Relaxed crystal structures

YBiTeS2 (R3m), relaxed in r2SCAN+rVV10:
{"group": "R3m", "cell": {"a": 4.098, "c": 28.905}, "sites": [["S", "3a", 0, 0, 0], ["Bi", "3a", 0, 0, 0.4017], ["Te", "3a", 0, 0, 0.7978], ["Y", "3a", 0, 0, 0.6097], ["S", "3a", 0, 0, 0.2332]]}

La2BiTeI (R3m), relaxed in r2SCAN+rVV10:
{"group": "R3m", "cell": {"a": 4.678, "c": 31.826}, "sites": [["Bi", "3a", 0, 0, 0], ["La", "3a", 0, 0, 0.3995], ["Te", "3a", 0, 0, 0.7826], ["La", "3a", 0, 0, 0.6107], ["I", "3a", 0, 0, 0.2178]]}

YBiTeSe2 (R3m), relaxed in r2SCAN+rVV10:
{"group": "R3m", "cell": {"a": 4.193, "c": 29.771}, "sites": [["Se", "3a", 0, 0, 0], ["Bi", "3a", 0, 0, 0.4025], ["Te", "3a", 0, 0, 0.7952], ["Y", "3a", 0, 0, 0.6081], ["Se", "3a", 0, 0, 0.2282]]}

LuBiTeS2 (R3m), relaxed in r2SCAN+rVV10:
{"group": "R3m", "cell": {"a": 4.031, "c": 28.888}, "sites": [["S", "3a", 0, 0, 0], ["Bi", "3a", 0, 0, 0.4031], ["Te", "3a", 0, 0, 0.8002], ["Lu", "3a", 0, 0, 0.6114], ["S", "3a", 0, 0, 0.2357]]}

YBiTeS2 (P3m1), relaxed in r2SCAN+rVV10:
{"group": "P3m1", "cell": {"a": 4.101, "c": 9.707}, "sites": [["S", "1a", 0, 0, 0], ["Bi", "1b", "1/3", "2/3", 0.2015], ["Te", "1c", "2/3", "1/3", 0.3883], ["Y", "1c", "2/3", "1/3", 0.8286], ["S", "1b", "1/3", "2/3", 0.7024]]}
